Relaxed structures from a DFT study of La on Al's site in a stack of amorphous Al2O3 between TaN(001) electrodes with 4.8 more O per nm²

They can include metastable forms and reference structures, such as a clean host or a free molecule. Learned potentials proposed many of the starting structures, and made any amorphous part.

A periodic cell (Al74N65O123Ta65), relaxed in r2SCAN:
327
Lattice="11.2093 0 0 0 11.2093 0 0.498 0.6534 28.3626" pbc="T T T"
N 8.27 6.163 0.037
N 5.526 7.952 0.024
N 9.901 8.851 0.007
N 3.102 9.647 0.045
N 0.646 0.178 0.079
Ta 2.846 0.57 0.107
N 9.167 1.972 0.128
N 2.339 2.793 0.098
N 6.634 3.685 0.085
N 10.807 4.54 0.071
N 3.876 5.384 0.065
Ta 7.707 8.376 0.094
Ta 0.949 9.166 0.097
Ta 5.27 10.157 0.119
N 7.48 10.616 0.097
Ta 9.673 10.99 0.2
N 4.545 3.14 2.031
N 5.934 5.837 2.003
Ta 1.284 7.215 1.987
Ta 4.867 0.93 2.133
N 0.286 2.345 2.098
N 1.712 5.047 2.071
Ta 0.351 0.217 2.203
N 2.624 0.686 2.232
N 7.04 1.526 2.206
Ta 8.119 6.231 2.232
N 10.355 6.648 2.227
N 3.515 7.493 2.235
Ta 5.792 7.949 2.159
Ta 10.106 8.889 2.168
Ta 3.041 9.636 2.229
Ta 7.222 10.462 2.219
Ta 9.292 1.915 2.301
Ta 2.385 2.925 2.291
Ta 6.548 3.811 2.277
N 8.711 4.079 2.253
Ta 10.895 4.388 2.279
Ta 3.851 5.263 2.26
N 7.996 8.405 2.345
N 0.964 9.364 2.411
N 5.117 9.965 2.441
N 9.385 10.949 2.395
N 1.377 6.991 4.245
Ta 2.688 0.733 4.315
Ta 11.188 2.292 4.306
Ta 4.26 3.215 4.261
Ta 1.844 4.855 4.308
Ta 6.186 5.746 4.256
N 6.437 3.499 4.422
N 10.774 4.507 4.411
N 8.345 6.355 4.45
N 5.572 7.865 4.399
N 9.986 8.852 4.422
N 3.173 9.82 4.416
N 7.555 10.479 4.377
N 0.613 0.117 4.477
N 4.798 1.033 4.453
Ta 6.929 1.317 4.459
N 8.981 2.038 4.451
N 3.988 5.444 4.461
Ta 3.407 7.613 4.517
Ta 7.68 8.385 4.472
Ta 9.659 11.087 4.529
N 2.102 2.75 4.572
Ta 8.534 4.201 4.569
Ta 10.494 6.714 4.615
Ta 1.048 9.143 4.609
Ta 5.344 10.07 4.627
N 4.482 3.142 6.465
N 1.762 5.011 6.537
N 7.049 1.536 6.563
Ta 9.277 1.73 6.616
N 11.312 2.464 6.553
Ta 6.635 3.759 6.567
Ta 10.878 4.596 6.584
N 5.994 5.825 6.562
Ta 8.139 6.056 6.635
Ta 1.192 7.114 6.577
Ta 10.098 8.701 6.603
Ta 2.949 9.557 6.57
Ta 7.184 10.507 6.558
N 9.384 10.752 6.642
Ta 0.348 0.257 6.7
N 2.608 0.591 6.652
N 8.817 3.911 6.694
Ta 3.885 5.143 6.656
N 3.437 7.387 6.699
Ta 5.621 7.988 6.654
N 7.841 8.33 6.699
Ta 4.845 1.089 6.805
Ta 2.257 2.832 6.77
N 10.238 6.61 6.849
N 0.878 9.331 6.845
N 5.017 10.115 6.843
Ta 6.807 1.414 8.731
N 9.083 1.854 8.735
N 10.803 4.467 8.735
N 7.319 10.505 8.72
Ta 9.656 11.008 8.748
Ta 4.331 3.131 8.762
N 6.455 3.587 8.795
Ta 1.753 4.733 8.769
N 4.034 5.304 8.779
N 1.326 6.987 8.756
N 9.934 8.777 8.791
N 2.991 9.59 8.775
Ta 2.465 0.654 8.935
Ta 11.311 2.325 8.905
Ta 8.574 4.02 8.852
N 8.14 6.193 8.86
Ta 3.544 7.489 8.915
N 5.668 7.728 8.947
N 0.481 11.302 8.923
N 4.673 0.888 8.986
N 2.208 2.701 9.01
Ta 7.684 8.39 8.995
Ta 5.199 9.894 8.961
Ta 10.43 6.668 9.055
Ta 0.871 9.066 9.134
Ta 6.129 5.568 9.396
O 8.737 3.853 10.734
O 3.384 7.25 10.734
O 6.615 1.26 10.755
O 11.232 2.273 10.799
O 4.229 2.894 10.843
O 7.99 8.713 10.805
O 2.76 0.622 10.87
O 1.723 4.786 10.861
O 10.528 6.372 10.907
O 0.82 9.156 10.932
O 4.968 10.181 10.923
O 9.634 11.106 10.882
Al 4.693 1.024 10.966
O 6.157 5.247 11.182
Al 2.834 3.62 11.702
Al 8.875 9.797 11.842
Al 10.641 1.033 11.851
Al 0.631 5.79 11.897
Al 7.734 1.454 12.092
Al 9.566 3.847 12.255
Al 3.253 6.74 12.392
Al 4.258 9.584 12.439
O 9.358 2.079 12.61
Al 2.446 0.653 12.722
O 4.44 0.85 12.743
Al 6.691 4.461 12.713
O 3.422 4.984 12.748
O 1.495 7.147 12.702
Al 0.907 9.079 12.723
O 2.581 9.923 12.781
O 7.905 11.009 12.817
O 2.14 2.493 12.859
O 6.652 2.655 12.899
O 11.149 4.451 12.937
O 10.154 9.157 12.858
O 4.445 7.859 12.981
O 0.565 11.446 12.973
O 8.388 4.869 13.105
O 7.054 7.303 13.195
Al 5.465 1.751 13.88
Al 8.315 6.439 13.96
Al 5.888 8.245 14.035
O 5.149 9.907 14.034
O 5.736 4.801 14.133
Al 0.651 3.524 14.351
Al 3.95 4.396 14.362
O 9.944 7.036 14.417
Al 9.944 8.907 14.645
Al 7.99 10.922 14.598
O 0.61 9.247 14.659
O 2.673 0.364 14.793
O 4.26 2.642 14.78
O 7.993 9.119 14.799
O 6.638 0.872 14.932
Al 0.423 11.396 14.867
O 0.745 1.938 15.035
O 9.764 11.045 15.016
O 2.213 4.019 15.131
Al 3.888 10.337 15.228
Al 2.594 2.122 15.434
O 3.943 5.813 15.402
O 7.665 6.102 15.526
O 10.572 4.187 15.551
Al 5.847 5.917 15.566
Al 10.692 5.956 15.607
O 5.591 7.766 15.742
O 1.171 6.522 15.819
O 3.132 8.831 15.815
Al 1.469 8.303 15.902
Al 2.561 5.359 16.514
Al 8.012 8.889 16.592
O 9.828 8.952 16.593
Al 6.393 0.593 16.685
O 4.827 10.877 16.708
O 0.413 11.149 16.704
O 7.81 10.689 16.766
Al 4.219 7.846 16.894
Al 9.63 3.49 16.975
Al 9.793 11.059 16.97
O 9.844 6.277 17.089
O 9.671 1.746 17.24
O 2.561 1.865 17.216
O 7.995 4.026 17.172
O 6.058 5.508 17.279
Al 7.958 5.877 17.334
O 4.326 3.898 17.413
O 1.055 8.469 17.61
O 6.324 1.916 17.671
Al 6.224 3.625 17.739
O 1.682 4.331 17.744
O 3.432 6.492 17.692
O 7.563 7.668 17.684
Al 1.434 0.7 17.905
Al 10.644 7.639 17.914
Al 3.079 3.24 18.421
O 4.008 8.838 18.375
Al 4.211 10.598 18.377
Al 4.676 5.451 18.603
O 2.453 10.694 18.632
O 10.204 3.948 18.663
O 9.693 11.036 18.827
Al 2.229 8.915 18.883
Al 9.964 1.626 19.003
Al 0.551 4.796 18.982
O 0.527 1.506 19.231
O 11.507 6.501 19.186
O 8.127 5.781 19.271
O 9.858 8.316 19.293
O 5.878 4.122 19.41
Al 7.326 7.483 19.453
O 5.718 6.718 19.636
O 3.379 4.655 19.673
O 7.39 9.233 19.737
O 5.135 11.218 19.693
O 3.1 2.027 19.882
Al 9.098 9.802 20.023
Al 9.001 4.413 20.14
O 9.164 2.454 20.377
O 1.559 8.583 20.449
O 0.984 3.921 20.503
Al 11.114 7.722 20.514
Al 1.46 2.2 20.565
Al 6.322 5.321 20.597
Al 6.486 10.492 20.726
Al 4.404 1.22 21.031
O 8.181 11.076 21.03
O 10.051 5.376 21.294
Al 3.566 4.378 21.372
O 7.596 4.418 21.412
O 10.078 9.139 21.45
Al 8.7 1.37 21.696
O 4.891 5.491 21.743
O 7.808 7.107 21.689
O 5.94 0.684 21.847
O 5.866 9.205 21.859
Al 0.577 4.986 21.959
O 0.631 6.895 21.989
O 3.529 11.117 21.977
O 4.216 2.832 22.069
O 1.38 1.515 22.163
Al 1.746 8.267 22.341
O 10.143 0.688 22.531
O 2.325 4.972 22.552
Al 9.084 6.215 22.554
O 3.531 8.21 22.593
O 1.089 9.933 22.699
Al 10.535 10.159 22.747
Al 6.898 8.107 22.806
Al 4.465 9.802 22.807
O 7.704 2.148 22.936
Al 4.371 6.668 22.935
O 11.123 3.629 22.958
Al 2.116 11.308 23.018
Al 7.462 3.872 23.064
Al 11.179 1.927 23.309
Al 6.515 0.838 23.515
O 8.762 4.859 23.705
O 5.892 7.011 23.74
Al 4.542 3.082 23.827
O 9.83 7.252 23.839
O 5.98 4.168 23.956
O 7.802 8.889 24.058
O 5.616 10.388 24.083
O 1.575 7.892 24.306
O 5.139 1.565 24.418
O 3.877 5.795 24.387
O 3.186 10.378 24.361
O 1.072 0.882 24.528
O 2.889 3.233 24.547
Al 10.215 4.166 24.548
Al 2.301 4.972 24.497
O 10.329 9.855 24.489
O 9.97 2.382 24.633
O 0.476 5.312 24.573
O 7.797 11.489 24.67
Al 11.336 7.002 24.761
Al 5.546 5.589 25.061
Al 9.235 8.484 25.092
Al 2.497 8.988 25.338
Al 7.006 9.99 25.287
Al 4.518 11.349 25.337
Al 8.875 1.368 25.527
Al 2.086 2.058 25.57
Al 11.314 10.841 25.562
O 9.537 4.611 26.225
O 10.559 7.62 26.232
O 5.002 4.227 26.316
O 2.268 5.386 26.308
O 6.512 6.392 26.313
O 3.801 8.356 26.294
O 1.35 9.912 26.348
O 3.301 1.078 26.357
O 0.856 2.877 26.447
O 8.185 9.162 26.423
O 7.735 2.256 26.483
O 5.76 10.71 26.462
O 10.102 11.683 26.476
Ta 9.292 4.684 27.998
Ta 4.921 3.922 28.1
Ta 2.25 5.556 28.092
Ta 6.679 6.535 28.146
N 1.778 7.654 28.101
N 5.38 1.79 28.246
Ta 3.848 8.178 28.197
Ta 7.415 2.136 28.304
Ta 0.562 2.997 28.306
Ta 10.908 7.483 28.309

A periodic cell (Al73LaN65O123Ta65), relaxed in HSE06:
327
Lattice="11.2093 0 0 0 11.2093 0 0.498 0.6534 28.3626" pbc="T T T"
Ta 6.899 1.497 -0.002
Ta 10.385 6.891 0.004
N 9.911 8.89 0.015
N 0.635 0.195 0.105
Ta 2.832 0.64 0.134
N 2.335 2.788 0.127
N 6.619 3.698 0.13
N 10.79 4.573 0.083
N 3.87 5.387 0.098
N 8.267 6.179 0.088
N 5.535 8 0.061
Ta 7.715 8.363 0.126
Ta 0.956 9.168 0.126
Ta 5.253 10.227 0.125
N 9.143 1.954 0.161
N 3.099 9.695 0.168
N 7.412 10.594 0.208
Ta 9.666 10.976 0.243
N 5.924 5.855 2.03
Ta 1.284 7.255 2.028
Ta 4.879 0.945 2.14
N 0.272 2.371 2.131
N 4.548 3.192 2.123
N 1.665 5.058 2.066
Ta 0.327 0.266 2.2
N 7.038 1.567 2.24
Ta 3.789 5.276 2.246
N 3.536 7.461 2.18
Ta 5.796 7.954 2.188
Ta 10.063 8.884 2.178
N 2.645 0.661 2.28
Ta 9.283 1.91 2.329
Ta 2.388 2.934 2.324
Ta 6.565 3.853 2.285
N 8.723 4.07 2.283
Ta 10.893 4.395 2.293
Ta 8.125 6.196 2.303
N 10.356 6.668 2.256
Ta 2.968 9.523 2.346
N 5.1 9.974 2.327
N 7.969 8.411 2.354
N 0.89 9.413 2.408
Ta 7.245 10.524 2.359
N 9.411 10.952 2.447
Ta 1.87 4.907 4.245
Ta 11.156 2.301 4.319
Ta 6.188 5.772 4.256
N 1.344 7.013 4.264
N 0.643 0.17 4.439
Ta 2.738 0.806 4.388
N 4.862 1.016 4.442
Ta 4.263 3.142 4.37
N 6.459 3.542 4.424
N 10.808 4.529 4.445
Ta 3.4 7.601 4.407
N 9.995 8.87 4.435
N 3.203 9.837 4.439
Ta 6.97 1.352 4.45
N 8.992 2.041 4.469
N 2.046 2.81 4.512
N 4.007 5.397 4.456
N 8.353 6.363 4.47
N 5.567 7.895 4.462
Ta 7.686 8.403 4.465
Ta 5.403 10.089 4.475
N 7.615 10.509 4.467
Ta 8.56 4.202 4.599
Ta 1.044 9.189 4.588
Ta 9.687 11.101 4.586
Ta 10.479 6.732 4.653
N 4.475 3.074 6.546
N 1.828 5.089 6.457
Ta 2.918 9.558 6.526
Ta 0.356 0.221 6.648
N 2.632 0.615 6.637
N 7.076 1.558 6.573
Ta 9.267 1.723 6.614
N 0.117 2.399 6.587
Ta 6.648 3.769 6.58
N 6.009 5.818 6.58
Ta 8.151 6.051 6.633
Ta 1.204 7.158 6.56
N 3.461 7.434 6.622
Ta 10.085 8.636 6.609
Ta 7.22 10.53 6.57
Ta 2.23 2.925 6.67
N 8.853 3.929 6.69
Ta 11.032 4.503 6.655
Ta 3.892 5.142 6.671
N 7.861 8.335 6.699
N 5.054 10.06 6.677
N 9.421 10.732 6.672
Ta 4.926 0.99 6.761
N 10.287 6.507 6.837
Ta 5.656 7.977 6.76
N 0.863 9.333 6.843
Ta 6.802 1.414 8.73
N 9.096 1.843 8.74
Ta 1.762 4.766 8.701
N 1.382 6.985 8.731
N 3.003 9.581 8.707
N 7.337 10.49 8.698
Ta 9.686 11.024 8.743
N 2.245 2.68 8.831
Ta 4.479 3.149 8.759
N 6.543 3.595 8.811
Ta 8.622 4.008 8.833
N 10.809 4.411 8.755
N 4.051 5.305 8.791
N 8.144 6.156 8.835
N 9.957 8.773 8.777
Ta 2.474 0.636 8.895
N 4.68 0.872 8.918
Ta 11.302 2.291 8.935
Ta 3.603 7.486 8.887
Ta 5.207 9.851 8.872
N 0.494 11.302 8.871
Ta 10.466 6.654 8.996
Ta 7.714 8.363 8.976
N 5.712 7.708 9.054
Ta 0.881 9.014 9.102
Ta 6.094 5.606 9.375
O 6.62 1.233 10.735
O 8.764 3.854 10.706
O 3.379 7.271 10.699
O 2.749 0.622 10.806
O 11.292 2.217 10.784
O 4.217 2.863 10.768
O 1.743 4.764 10.811
O 10.541 6.354 10.848
O 8.031 8.703 10.783
Al 4.701 0.936 10.918
O 0.842 9.143 10.89
O 4.949 10.18 10.879
O 9.679 11.085 10.854
O 6.153 5.241 11.147
Al 2.84 3.609 11.654
Al 0.632 5.76 11.827
Al 8.92 9.772 11.815
Al 10.647 1.01 11.856
Al 7.74 1.439 12.076
Al 9.555 3.859 12.243
Al 3.231 6.702 12.332
Al 4.247 9.543 12.382
O 9.365 2.081 12.559
O 1.486 7.114 12.644
Al 2.452 0.643 12.692
O 4.421 0.849 12.696
Al 6.687 4.458 12.684
O 3.426 4.955 12.709
Al 0.928 9.038 12.684
O 2.581 9.92 12.733
O 2.121 2.496 12.813
O 10.206 9.14 12.828
O 7.972 11 12.78
O 6.655 2.645 12.858
O 11.16 4.421 12.864
O 4.401 7.822 12.943
O 0.589 11.45 12.955
O 8.377 4.878 13.068
O 7.023 7.288 13.211
Al 5.462 1.737 13.833
Al 8.303 6.435 13.956
Al 5.799 8.17 14.016
O 5.122 9.854 13.995
O 5.724 4.764 14.095
Al 0.72 3.478 14.243
Al 3.944 4.378 14.337
O 9.947 7.009 14.391
Al 9.998 8.873 14.615
O 0.649 9.216 14.634
Al 8.06 10.904 14.562
O 4.26 2.613 14.746
O 2.682 0.344 14.775
O 6.638 0.804 14.83
O 8.103 9.109 14.755
Al 0.477 11.377 14.85
O 0.781 1.921 15.007
O 9.826 11.071 14.99
O 2.229 3.986 15.094
Al 3.89 10.313 15.2
Al 2.609 2.104 15.441
O 10.643 4.186 15.449
O 3.953 5.801 15.368
O 7.652 6.015 15.492
Al 5.846 5.85 15.551
Al 10.761 5.946 15.551
O 5.573 7.704 15.728
O 1.215 6.502 15.77
O 3.127 8.833 15.826
Al 1.473 8.263 15.904
Al 2.616 5.239 16.531
Al 8.109 8.913 16.541
Al 6.408 0.548 16.578
O 9.904 8.906 16.559
O 7.885 10.723 16.66
O 4.849 10.841 16.68
O 0.441 11.134 16.694
Al 9.764 3.523 16.882
Al 4.198 7.813 16.858
Al 9.828 11.182 16.929
O 8.117 3.99 17.038
O 9.917 6.215 17.059
O 2.543 1.82 17.221
O 9.753 1.801 17.161
O 6.047 5.323 17.248
O 3.965 4.026 17.274
Al 8.035 5.842 17.275
O 6.303 1.937 17.447
O 7.62 7.624 17.514
O 1.072 8.407 17.626
Al 6.5 3.588 17.722
O 3.376 6.505 17.671
O 1.541 4.327 17.763
Al 1.431 0.657 17.931
Al 10.611 7.649 17.896
Al 2.943 3.204 18.409
O 4.078 8.812 18.377
Al 4.228 10.588 18.354
Al 4.539 5.301 18.466
O 2.467 10.634 18.609
O 10.233 3.808 18.672
O 9.744 11.217 18.794
Al 2.271 8.854 18.868
Al 10.015 1.834 18.953
Al 0.476 4.812 19.024
O 8.157 5.526 19.124
O 0.549 1.528 19.244
O 5.792 3.767 19.319
O 11.376 6.511 19.254
O 9.826 8.431 19.257
O 7.402 9.825 19.392
O 5.408 6.323 19.65
O 3.337 4.55 19.68
La 7.197 7.615 19.749
O 5.063 11.301 19.69
O 3.032 1.994 19.886
Al 9.137 10.032 19.953
Al 8.91 4.379 20.216
O 9.14 2.497 20.418
O 1.586 8.555 20.446
Al 11.087 7.831 20.501
Al 1.429 2.188 20.606
O 0.987 3.943 20.574
Al 5.946 4.919 20.586
Al 6.523 10.722 20.666
Al 4.328 1.24 21.014
O 8.216 11.13 21.186
Al 3.329 4.351 21.404
O 7.421 4.459 21.422
O 9.969 5.311 21.377
O 10.104 9.272 21.383
O 5.902 0.77 21.833
Al 8.753 1.436 21.774
O 4.725 5.356 21.844
O 5.983 9.216 21.763
Al 0.496 5.008 22.01
O 0.513 6.951 22.003
O 7.96 7.21 21.974
O 3.527 11.091 21.976
O 4.086 2.826 22.079
O 1.395 1.52 22.213
Al 1.732 8.261 22.353
O 10.182 0.737 22.586
O 2.22 5.05 22.627
O 3.544 8.205 22.566
Al 9.179 6.246 22.704
Al 4.518 9.787 22.72
O 1.092 9.929 22.719
Al 10.541 10.201 22.759
O 7.692 2.205 22.963
O 11.121 3.639 23.032
Al 4.316 6.629 22.977
Al 6.899 8.153 22.954
Al 2.131 11.294 23.047
Al 7.421 3.93 23.099
Al 11.21 1.945 23.386
Al 6.504 0.871 23.505
O 5.83 7.031 23.748
Al 4.494 3.096 23.817
O 8.751 4.859 23.756
O 5.935 4.178 23.999
O 9.865 7.292 23.969
O 5.621 10.38 24.04
O 7.795 8.911 24.191
O 1.598 7.893 24.338
O 5.102 1.569 24.392
O 3.175 10.402 24.389
O 3.838 5.806 24.456
O 10.332 9.897 24.507
O 1.079 0.897 24.577
O 2.864 3.255 24.581
Al 10.2 4.164 24.623
Al 2.259 4.989 24.577
O 0.438 5.336 24.645
O 9.966 2.386 24.686
O 7.765 11.533 24.688
Al 11.362 7.031 24.868
Al 5.495 5.577 25.139
Al 9.264 8.541 25.175
Al 7.001 10.043 25.338
Al 4.495 11.361 25.322
Al 2.499 9.018 25.367
Al 8.863 1.38 25.57
Al 2.082 2.075 25.619
Al 11.311 10.869 25.605
O 9.518 4.609 26.282
O 10.573 7.681 26.309
O 3.303 1.093 26.392
O 4.996 4.227 26.382
O 2.236 5.398 26.373
O 6.475 6.415 26.356
O 3.79 8.413 26.354
O 1.346 9.927 26.377
O 7.726 2.237 26.545
O 0.849 2.896 26.482
O 8.204 9.241 26.495
O 5.724 10.732 26.462
O 10.078 11.683 26.511
Ta 9.322 4.663 28.058
N 5.365 1.792 28.236
Ta 4.937 3.879 28.151
Ta 2.224 5.56 28.161
Ta 6.678 6.585 28.183
N 1.771 7.65 28.169
Ta 3.845 8.206 28.243
Ta 0.532 3.033 28.335

A periodic cell (Al74N65O123Ta65), relaxed in HSE06:
327
Lattice="11.2093 0 0 0 11.2093 0 0.498 0.6534 28.3626" pbc="T T T"
N 0.636 0.181 0.096
Ta 2.827 0.632 0.125
N 2.333 2.778 0.117
N 6.619 3.685 0.119
N 10.793 4.55 0.07
N 3.868 5.372 0.085
N 8.265 6.161 0.065
N 5.545 7.984 0.059
Ta 7.733 8.355 0.088
Ta 0.958 9.156 0.112
Ta 5.254 10.215 0.118
N 9.141 1.937 0.152
N 3.098 9.684 0.166
N 7.405 10.576 0.197
Ta 9.664 10.963 0.223
N 5.923 5.849 2.026
Ta 1.281 7.24 2.015
Ta 4.876 0.939 2.134
N 0.271 2.357 2.119
N 4.546 3.185 2.112
N 1.663 5.04 2.051
Ta 10.05 8.851 2.142
Ta 0.321 0.251 2.188
N 7.037 1.559 2.232
Ta 3.785 5.263 2.237
N 10.358 6.644 2.235
N 3.535 7.448 2.165
Ta 5.796 7.947 2.185
N 2.643 0.645 2.27
Ta 9.282 1.91 2.328
Ta 2.386 2.918 2.315
Ta 6.564 3.843 2.275
N 8.718 4.061 2.277
Ta 10.889 4.382 2.28
Ta 8.127 6.182 2.292
N 7.963 8.403 2.328
Ta 2.96 9.506 2.339
N 5.097 9.969 2.313
N 0.878 9.395 2.398
Ta 7.25 10.518 2.357
N 9.414 10.938 2.434
Ta 1.867 4.9 4.237
Ta 6.187 5.763 4.249
Ta 11.155 2.291 4.31
N 1.337 7.004 4.256
N 0.638 0.159 4.434
Ta 2.731 0.797 4.378
N 4.853 1.008 4.438
Ta 6.961 1.343 4.441
Ta 4.259 3.134 4.362
N 6.457 3.534 4.418
N 10.806 4.519 4.436
N 4.006 5.386 4.449
Ta 3.396 7.588 4.393
Ta 7.687 8.396 4.447
N 9.992 8.857 4.418
N 3.198 9.825 4.432
N 8.987 2.028 4.466
N 2.043 2.802 4.506
N 8.351 6.355 4.461
N 5.565 7.889 4.462
Ta 5.399 10.085 4.453
N 7.615 10.502 4.467
Ta 8.559 4.194 4.596
Ta 1.036 9.18 4.582
Ta 9.685 11.092 4.581
Ta 10.476 6.721 4.651
N 4.474 3.066 6.54
N 1.824 5.081 6.456
Ta 2.914 9.549 6.519
Ta 0.356 0.215 6.65
N 2.629 0.608 6.631
N 7.075 1.549 6.566
Ta 9.266 1.716 6.612
N 11.323 2.395 6.58
Ta 6.645 3.763 6.577
N 6.007 5.812 6.572
Ta 8.149 6.045 6.631
Ta 1.202 7.15 6.558
N 3.459 7.428 6.615
Ta 10.081 8.631 6.602
Ta 7.214 10.517 6.567
Ta 2.23 2.918 6.665
N 8.85 3.92 6.688
Ta 11.028 4.497 6.652
Ta 3.89 5.136 6.667
N 7.858 8.328 6.691
N 5.051 10.052 6.664
N 9.417 10.726 6.67
Ta 4.926 0.981 6.755
N 10.285 6.504 6.841
Ta 5.652 7.972 6.765
N 0.859 9.325 6.843
Ta 6.8 1.412 8.724
N 9.094 1.841 8.739
Ta 1.757 4.758 8.704
N 1.379 6.978 8.731
N 2.998 9.573 8.703
N 7.335 10.489 8.693
Ta 9.682 11.023 8.742
N 2.245 2.673 8.827
Ta 4.479 3.145 8.755
N 6.541 3.593 8.811
Ta 8.618 4.003 8.831
N 10.806 4.408 8.753
N 4.049 5.3 8.788
N 8.139 6.153 8.833
N 9.951 8.766 8.774
Ta 2.472 0.627 8.891
N 4.68 0.867 8.914
Ta 11.301 2.284 8.93
Ta 3.603 7.483 8.883
Ta 5.203 9.845 8.868
N 0.492 11.292 8.878
Ta 10.467 6.648 9.004
Ta 7.705 8.365 8.975
N 5.708 7.702 9.062
Ta 0.872 9.007 9.105
Ta 6.092 5.603 9.38
O 6.619 1.241 10.735
O 8.758 3.865 10.715
O 3.373 7.272 10.699
O 2.755 0.61 10.802
O 11.288 2.227 10.786
O 4.224 2.863 10.764
O 1.733 4.749 10.828
O 8.021 8.715 10.784
Al 4.703 0.937 10.917
O 10.545 6.335 10.859
O 0.824 9.14 10.898
O 4.949 10.18 10.88
O 9.654 11.105 10.866
O 6.15 5.244 11.156
Al 2.849 3.602 11.663
Al 0.635 5.752 11.849
Al 8.892 9.794 11.822
Al 10.636 1.028 11.858
Al 7.729 1.457 12.078
Al 9.544 3.874 12.251
Al 3.231 6.721 12.332
Al 4.239 9.57 12.389
O 9.354 2.096 12.571
Al 2.448 0.647 12.683
O 4.437 0.834 12.701
Al 6.677 4.476 12.699
O 3.432 4.97 12.713
O 1.482 7.117 12.664
Al 0.906 9.052 12.688
O 2.566 9.93 12.743
O 2.191 2.465 12.813
O 10.171 9.16 12.845
O 7.936 11.019 12.804
O 6.642 2.66 12.872
O 11.14 4.437 12.931
O 4.394 7.847 12.956
O 0.567 11.461 12.966
O 8.369 4.891 13.096
O 7.011 7.3 13.221
Al 5.45 1.744 13.842
Al 8.291 6.456 13.971
Al 5.801 8.208 14.02
O 5.116 9.884 14.008
O 5.726 4.797 14.124
Al 3.938 4.391 14.336
Al 0.614 3.558 14.384
O 9.926 7.043 14.423
Al 9.959 8.916 14.632
O 0.617 9.238 14.645
Al 8.005 10.92 14.586
O 2.661 0.36 14.787
O 4.25 2.637 14.752
O 8.045 9.122 14.79
O 6.625 0.858 14.894
Al 0.441 11.407 14.85
O 0.745 1.955 15.005
O 9.779 11.067 15.012
O 2.2 4.025 15.117
Al 3.879 10.335 15.214
Al 2.586 2.126 15.406
O 3.938 5.786 15.4
O 7.655 6.085 15.532
O 10.559 4.212 15.575
Al 5.836 5.902 15.568
Al 10.676 5.982 15.62
O 5.563 7.748 15.732
O 1.161 6.531 15.828
O 3.125 8.835 15.817
Al 1.462 8.31 15.904
Al 2.559 5.362 16.511
Al 6.388 0.601 16.65
Al 8.045 8.905 16.576
O 9.851 8.97 16.597
O 7.815 10.704 16.733
O 4.827 10.876 16.697
O 0.422 11.172 16.693
Al 4.207 7.85 16.896
Al 9.634 3.514 17.012
Al 9.806 11.08 16.956
O 9.834 6.301 17.102
O 2.553 1.886 17.199
O 8.001 4.041 17.207
O 9.687 1.77 17.258
O 6.058 5.509 17.282
Al 7.95 5.888 17.337
O 4.336 3.895 17.432
O 6.331 1.923 17.634
O 1.061 8.477 17.615
O 3.439 6.488 17.685
O 7.556 7.692 17.663
Al 6.228 3.628 17.754
O 1.685 4.346 17.753
Al 1.439 0.721 17.898
Al 10.65 7.654 17.925
Al 3.076 3.248 18.424
O 3.997 8.846 18.373
Al 4.214 10.603 18.37
Al 4.678 5.446 18.605
O 2.457 10.71 18.62
O 10.21 3.985 18.686
O 9.687 11.04 18.816
Al 2.225 8.936 18.887
Al 9.966 1.616 19.015
Al 0.564 4.815 19.002
O 0.531 1.514 19.236
O 11.511 6.518 19.198
O 8.12 5.812 19.286
O 9.871 8.335 19.301
O 5.887 4.137 19.421
Al 7.303 7.497 19.423
O 5.71 6.727 19.634
O 3.381 4.658 19.68
O 5.127 11.212 19.702
O 7.39 9.229 19.755
O 3.096 2.03 19.886
Al 9.095 9.811 20.026
Al 9.005 4.436 20.15
O 9.171 2.458 20.379
O 0.994 3.934 20.523
Al 11.122 7.742 20.522
O 1.565 8.599 20.456
Al 1.46 2.208 20.574
Al 6.331 5.345 20.605
Al 6.479 10.489 20.74
Al 4.391 1.216 21.041
O 8.17 11.09 21.018
O 10.054 5.382 21.316
Al 3.567 4.39 21.38
O 7.599 4.422 21.416
O 10.077 9.158 21.453
Al 8.69 1.378 21.696
O 7.788 7.088 21.742
O 4.892 5.506 21.754
O 5.926 0.678 21.857
O 5.866 9.206 21.884
Al 0.582 4.996 21.984
O 0.632 6.91 21.996
O 3.52 11.117 21.992
O 4.205 2.839 22.077
O 1.368 1.512 22.167
Al 1.746 8.274 22.357
O 10.13 0.694 22.535
O 2.334 4.991 22.57
Al 9.083 6.215 22.576
O 3.527 8.21 22.62
O 1.084 9.936 22.714
Al 6.881 8.097 22.841
Al 4.46 9.806 22.82
Al 10.533 10.169 22.756
O 7.685 2.153 22.932
O 11.134 3.632 22.981
Al 4.358 6.657 22.967
Al 2.106 11.313 23.031
Al 7.454 3.88 23.07
Al 11.168 1.928 23.317
Al 6.499 0.848 23.523
O 8.76 4.854 23.719
Al 4.527 3.094 23.835
O 5.869 7.015 23.781
O 9.823 7.262 23.853
O 5.975 4.17 23.975
O 7.781 8.888 24.094
O 5.602 10.397 24.101
O 1.568 7.902 24.331
O 5.119 1.573 24.421
O 3.873 5.781 24.42
O 3.175 10.392 24.376
O 1.061 0.888 24.539
Al 2.291 4.972 24.535
O 10.319 9.869 24.498
O 9.952 2.382 24.633
O 2.878 3.232 24.566
Al 10.214 4.164 24.562
O 0.468 5.326 24.582
O 7.775 11.504 24.684
Al 11.325 7.014 24.779
Al 5.54 5.584 25.1
Al 9.231 8.498 25.103
Al 6.991 10.005 25.3
Al 4.502 11.362 25.344
Al 2.485 9.006 25.356
Al 8.865 1.374 25.544
Al 2.071 2.059 25.59
Al 11.3 10.851 25.584
O 9.541 4.588 26.244
O 10.532 7.633 26.241
O 2.249 5.378 26.344
O 3.781 8.404 26.342
O 3.287 1.08 26.385
O 5.011 4.215 26.356
O 6.49 6.396 26.36
O 8.181 9.187 26.446
O 1.344 9.927 26.363
O 7.733 2.225 26.535
O 0.846 2.875 26.468
O 5.736 10.72 26.477
O 10.083 11.69 26.489
Ta 9.333 4.636 28.017
Ta 4.936 3.868 28.123
Ta 2.226 5.558 28.128
N 5.362 1.781 28.228
Ta 6.684 6.569 28.183
N 1.752 7.633 28.156
Ta 3.839 8.192 28.229
Ta 7.394 2.142 28.35
Ta 0.528 3.013 28.318
Ta 10.844 7.536 28.33
N 10.412 9.545 28.326
